Relaxed structures: Fm-3m HfN(100) on I4/mmm TiAl3(001)

13 cells of HfN(100) on 9 of TiAl3(001), with [05-1] along [100]; the film is strained by −0.5% and −0.5% in the plane and +0.4% along its normal. The learned potential PET-MAD placed the film on the substrate, for up to three pairs of terminations. DFT then relaxed up to 6 Å on each side of the interface, with the rest of the substrate held and the rest of the film rigid, and the same atoms of each slab alone.

The strained slab of Fm-3m HfN(100) alone (78 Hf and 78 N atoms), relaxed in r2SCAN+rVV10:
156
Lattice="11.4469 0 0 0 11.4469 0 0 0 25.6" pbc="T T F"
N 4.396 0.879 7.08
N 8.798 1.759 7.08
N 1.754 2.64 7.08
N 6.157 3.52 7.08
N 10.559 4.401 7.08
N 3.515 5.281 7.08
N 7.918 6.162 7.08
N 0.874 7.042 7.08
N 5.276 7.923 7.08
N 9.679 8.803 7.08
N 2.635 9.684 7.08
N 7.037 10.564 7.08
N 11.44 11.445 7.08
Hf 2.194 0.438 7.271
Hf 6.597 1.319 7.271
Hf 11 2.199 7.271
Hf 3.955 3.08 7.271
Hf 8.358 3.961 7.271
Hf 1.314 4.841 7.271
Hf 5.716 5.722 7.271
Hf 10.119 6.602 7.271
Hf 3.075 7.483 7.271
Hf 7.478 8.363 7.271
Hf 0.433 9.244 7.271
Hf 4.836 10.124 7.271
Hf 9.239 11.005 7.271
N 2.195 0.439 9.383
Hf 4.396 0.879 9.445
N 6.597 1.319 9.383
Hf 8.799 1.759 9.445
N 11 2.2 9.383
Hf 1.754 2.64 9.445
N 3.956 3.08 9.383
Hf 6.157 3.52 9.445
N 8.358 3.961 9.383
Hf 10.56 4.401 9.445
N 1.314 4.841 9.383
Hf 3.515 5.281 9.445
N 5.717 5.722 9.383
Hf 7.918 6.162 9.445
N 10.119 6.602 9.383
Hf 0.874 7.043 9.445
N 3.075 7.483 9.383
Hf 5.277 7.923 9.445
N 7.478 8.363 9.383
Hf 9.679 8.804 9.445
N 0.433 9.244 9.383
Hf 2.635 9.684 9.445
N 4.836 10.124 9.383
Hf 7.037 10.565 9.445
N 9.239 11.005 9.383
Hf 11.44 11.445 9.445
Hf 2.195 0.439 11.627
Hf 6.598 1.32 11.627
Hf 11.001 2.2 11.627
Hf 3.957 3.081 11.627
Hf 8.359 3.961 11.627
Hf 1.315 4.842 11.627
Hf 5.718 5.722 11.627
Hf 10.12 6.603 11.627
Hf 3.076 7.484 11.627
Hf 7.479 8.364 11.627
Hf 0.434 9.245 11.627
Hf 4.837 10.125 11.627
Hf 9.24 11.006 11.627
N 11.441 -0.001 11.716
N 4.397 0.879 11.716
N 8.799 1.76 11.716
N 1.755 2.64 11.716
N 6.158 3.521 11.716
N 10.56 4.402 11.716
N 3.516 5.282 11.716
N 7.919 6.163 11.716
N 0.875 7.043 11.716
N 5.277 7.924 11.716
N 9.68 8.804 11.716
N 2.636 9.685 11.716
N 7.038 10.565 11.716
Hf 11.441 -0.001 13.926
N 2.196 0.439 13.926
Hf 4.397 0.88 13.926
N 6.598 1.32 13.926
Hf 8.8 1.76 13.926
N 11.001 2.2 13.926
Hf 1.755 2.641 13.926
N 3.957 3.081 13.926
Hf 6.158 3.521 13.926
N 8.359 3.962 13.926
Hf 10.561 4.402 13.926
N 1.315 4.842 13.926
Hf 3.516 5.282 13.926
N 5.718 5.723 13.926
Hf 7.919 6.163 13.926
N 10.12 6.603 13.926
Hf 0.875 7.043 13.926
N 3.076 7.484 13.926
Hf 5.277 7.924 13.926
N 7.479 8.364 13.926
Hf 9.68 8.804 13.926
N 0.435 9.245 13.926
Hf 2.636 9.685 13.926
N 4.837 10.125 13.926
Hf 7.039 10.566 13.926
N 9.24 11.006 13.926
Hf 2.196 0.439 16.181
N 4.398 0.879 16.199
Hf 6.599 1.32 16.181
N 8.801 1.76 16.199
Hf 11.001 2.2 16.181
N 1.757 2.64 16.199
Hf 3.957 3.081 16.181
N 6.16 3.521 16.199
Hf 8.36 3.961 16.181
N 10.562 4.401 16.199
Hf 1.315 4.842 16.181
N 3.518 5.282 16.199
Hf 5.718 5.722 16.181
N 7.921 6.162 16.199
Hf 10.121 6.603 16.181
N 0.876 7.043 16.199
Hf 3.076 7.483 16.181
N 5.279 7.923 16.199
Hf 7.479 8.364 16.181
N 9.682 8.804 16.199
Hf 0.435 9.244 16.181
N 2.637 9.684 16.199
Hf 4.838 10.125 16.181
N 7.04 10.565 16.199
Hf 9.24 11.005 16.181
N 11.443 11.445 16.199
Hf 11.444 0 18.343
Hf 4.399 0.88 18.343
Hf 8.802 1.761 18.343
Hf 1.758 2.641 18.343
Hf 6.16 3.522 18.343
Hf 10.563 4.402 18.343
Hf 3.519 5.283 18.343
Hf 7.921 6.163 18.343
Hf 0.877 7.044 18.343
Hf 5.28 7.924 18.343
Hf 9.682 8.805 18.343
Hf 2.638 9.685 18.343
Hf 7.041 10.566 18.343
N 2.198 0.439 18.55
N 6.601 1.32 18.55
N 11.003 2.2 18.55
N 3.959 3.081 18.55
N 8.362 3.961 18.55
N 1.317 4.842 18.55
N 5.72 5.722 18.55
N 10.123 6.603 18.55
N 3.079 7.483 18.55
N 7.481 8.364 18.55
N 0.437 9.244 18.55
N 4.84 10.125 18.55
N 9.242 11.005 18.55

The interface (81 Al, 78 Hf, 78 N and 27 Ti atoms), relaxed in r2SCAN+rVV10:
264
Lattice="11.4469 0 0 0 11.4469 0 0 0 38.4" pbc="T T F"
Al 3.814 3.811 6.735
Al 7.629 3.811 6.735
Al 11.445 3.811 6.735
Al 3.814 7.627 6.735
Al 7.629 7.627 6.735
Al 11.445 7.627 6.735
Al 3.814 11.442 6.735
Al 7.629 11.442 6.735
Al 11.445 11.442 6.735
Ti 1.906 1.902 6.84
Ti 5.721 1.902 6.84
Ti 9.537 1.902 6.84
Ti 1.906 5.718 6.84
Ti 5.721 5.718 6.84
Ti 9.537 5.718 6.84
Ti 1.906 9.534 6.84
Ti 5.721 9.534 6.84
Ti 9.537 9.534 6.84
Al 3.814 1.909 8.885
Al 7.63 1.909 8.885
Al 11.445 1.909 8.885
Al 1.904 3.814 8.885
Al 5.72 3.814 8.885
Al 9.535 3.814 8.885
Al 3.814 5.724 8.885
Al 7.63 5.724 8.885
Al 11.445 5.724 8.885
Al 1.904 7.63 8.885
Al 5.72 7.63 8.885
Al 9.535 7.63 8.885
Al 3.814 9.54 8.885
Al 7.63 9.54 8.885
Al 11.445 9.54 8.885
Al 1.904 11.445 8.885
Al 5.72 11.445 8.885
Al 9.535 11.445 8.885
Al 1.907 1.908 11.023
Al 5.722 1.908 11.023
Al 9.538 1.908 11.023
Al 1.907 5.723 11.023
Al 5.722 5.723 11.023
Al 9.538 5.723 11.023
Al 1.907 9.539 11.023
Al 5.722 9.539 11.023
Al 9.538 9.539 11.023
Ti 0 0 11.087
Ti 3.815 0 11.087
Ti 7.631 0 11.087
Ti 0 3.816 11.087
Ti 3.815 3.816 11.087
Ti 7.631 3.816 11.087
Ti 0 7.631 11.087
Ti 3.815 7.631 11.087
Ti 7.631 7.631 11.087
Al 1.899 0.001 13.195
Al 3.815 1.912 13.193
Al 7.636 1.909 13.21
Al 11.435 1.909 13.21
Al 1.902 3.817 13.214
Al 5.725 3.823 13.207
Al 9.534 3.819 13.217
Al 3.813 5.719 13.213
Al 7.634 5.727 13.216
Al 11.442 5.718 13.22
Al 1.904 7.618 13.209
Al 5.725 7.625 13.211
Al 9.543 7.628 13.22
Al 3.809 9.53 13.195
Al 7.64 9.535 13.205
Al 11.444 9.533 13.214
Al 5.728 11.442 13.193
Al 9.54 11.444 13.213
Ti 1.881 1.903 15.312
Ti 5.721 1.921 15.3
Al 3.815 3.824 15.308
Al 7.624 3.836 15.318
Al 11.42 3.804 15.33
Ti 9.541 5.729 15.338
Al 0.012 7.606 15.332
Al 3.806 7.608 15.308
Al 7.649 7.638 15.321
Ti 1.907 9.512 15.312
Ti 5.736 9.534 15.302
Al 3.808 11.444 15.254
Al 7.647 11.436 15.3
Al 11.433 11.445 15.314
Ti 9.509 1.928 15.376
Ti 1.88 5.683 15.377
Ti 5.741 5.747 15.383
Ti 9.574 9.514 15.381
Al 1.938 0.051 17.332
Al 3.867 1.876 17.316
Al 3.767 9.569 17.324
Al 5.694 11.399 17.307
Al 7.546 1.865 17.382
Al 11.444 1.905 17.411
Al 1.934 3.722 17.413
Al 5.735 3.787 17.389
Al 3.817 5.707 17.437
Al 1.906 7.631 17.412
Al 5.68 7.719 17.392
Al 7.605 9.526 17.389
Al 0.095 9.566 17.419
Al 9.529 11.429 17.434
Al 9.483 3.803 17.508
Al 7.628 5.774 17.49
Al 9.584 7.626 17.524
Al 0.007 5.673 17.559
Hf 9.482 5.627 19.858
Hf 7.679 3.045 20.044
Hf 0.605 3.792 20.015
Hf 6.918 7.421 20.028
Hf 11.312 8.183 19.999
Hf 10.346 1.174 20.096
Hf 5.043 4.747 20.109
Hf 2.48 6.447 20.076
Hf 4.252 9.117 20.147
Hf 8.645 10.056 20.103
Hf 1.57 10.843 20.137
Hf 5.969 0.361 20.163
Hf 3.285 2.07 20.153
N 9.88 3.372 20.337
N 7.247 5.206 20.347
N 0.279 6.005 20.332
N 9.084 7.853 20.346
N 8.136 0.778 20.379
N 1.138 1.613 20.359
N 5.501 2.508 20.368
N 2.877 4.249 20.375
N 4.667 6.948 20.372
N 2.047 8.696 20.358
N 6.397 9.605 20.367
N 10.835 10.436 20.367
N 3.775 11.329 20.404
N 10.367 1.197 22.436
N 7.714 2.977 22.44
N 0.67 3.829 22.436
N 5.079 4.727 22.44
N 9.489 5.608 22.408
N 2.453 6.48 22.429
N 6.859 7.382 22.438
N 11.268 8.235 22.434
N 8.614 10.018 22.434
N 5.965 0.329 22.466
Hf 8.174 0.792 22.515
Hf 1.097 1.642 22.508
N 3.317 2.078 22.458
Hf 5.525 2.55 22.515
Hf 9.912 3.423 22.491
Hf 2.853 4.284 22.511
Hf 7.303 5.189 22.494
Hf 0.23 6.027 22.489
Hf 4.67 6.922 22.512
Hf 9.074 7.796 22.494
Hf 2.004 8.656 22.505
N 4.215 9.128 22.462
Hf 6.437 9.565 22.512
Hf 10.814 10.421 22.51
N 1.569 10.878 22.455
Hf 3.764 11.323 22.534
Hf 5.97 0.323 24.78
N 8.168 0.761 24.807
Hf 10.364 1.204 24.779
N 1.121 1.64 24.8
Hf 3.323 2.085 24.779
N 5.526 2.525 24.803
Hf 7.731 2.971 24.778
N 9.93 3.407 24.794
Hf 0.677 3.846 24.779
N 2.886 4.283 24.805
Hf 5.089 4.731 24.778
N 7.293 5.165 24.797
Hf 9.492 5.606 24.79
N 0.24 6.044 24.794
Hf 2.441 6.477 24.779
N 4.646 6.927 24.806
Hf 6.856 7.364 24.779
N 9.051 7.802 24.797
Hf 11.249 8.238 24.78
N 2.007 8.682 24.798
Hf 4.208 9.122 24.78
N 6.411 9.569 24.802
Hf 8.618 10.004 24.778
N 10.812 10.448 24.805
Hf 1.562 10.885 24.779
N 3.767 11.328 24.814
N 5.968 0.322 27.043
Hf 8.169 0.762 27.043
N 10.37 1.202 27.043
Hf 1.125 1.642 27.043
N 3.326 2.083 27.043
Hf 5.527 2.523 27.043
N 7.729 2.963 27.043
Hf 9.93 3.403 27.043
N 0.684 3.844 27.043
Hf 2.886 4.284 27.043
N 5.087 4.724 27.043
Hf 7.288 5.165 27.043
N 9.49 5.605 27.043
Hf 0.244 6.045 27.043
N 2.446 6.485 27.043
Hf 4.647 6.926 27.043
N 6.848 7.366 27.043
Hf 9.05 7.806 27.043
N 11.251 8.246 27.043
Hf 2.005 8.687 27.043
N 4.207 9.127 27.043
Hf 6.408 9.567 27.043
N 8.609 10.007 27.043
Hf 10.811 10.448 27.043
N 1.565 10.888 27.043
Hf 3.766 11.328 27.043
Hf 5.968 0.321 29.299
N 8.17 0.761 29.316
Hf 10.37 1.202 29.299
N 1.126 1.642 29.316
Hf 3.326 2.082 29.299
N 5.529 2.522 29.316
Hf 7.729 2.963 29.299
N 9.931 3.403 29.316
Hf 0.685 3.843 29.299
N 2.887 4.283 29.316
Hf 5.087 4.724 29.299
N 7.29 5.164 29.316
Hf 9.49 5.604 29.299
N 0.246 6.044 29.316
Hf 2.446 6.485 29.299
N 4.648 6.925 29.316
Hf 6.848 7.365 29.299
N 9.051 7.805 29.316
Hf 11.251 8.246 29.299
N 2.007 8.686 29.316
Hf 4.207 9.127 29.299
N 6.409 9.566 29.316
Hf 8.61 10.007 29.299
N 10.812 10.447 29.316
Hf 1.565 10.888 29.299
N 3.768 11.328 29.316
Hf 8.171 0.762 31.461
Hf 1.127 1.643 31.461
Hf 5.53 2.523 31.461
Hf 9.932 3.404 31.461
Hf 2.888 4.284 31.461
Hf 7.291 5.165 31.461
Hf 0.247 6.045 31.461
Hf 4.649 6.926 31.461
Hf 9.052 7.806 31.461
Hf 2.008 8.687 31.461
Hf 6.41 9.568 31.461
Hf 10.813 10.448 31.461
Hf 3.769 11.329 31.461
N 5.97 0.321 31.668
N 10.373 1.202 31.668
N 3.328 2.082 31.668
N 7.731 2.963 31.668
N 0.687 3.843 31.668
N 5.089 4.724 31.668
N 9.492 5.604 31.668
N 2.448 6.485 31.668
N 6.851 7.365 31.668
N 11.253 8.246 31.668
N 4.209 9.127 31.668
N 8.612 10.007 31.668
N 1.567 10.888 31.668
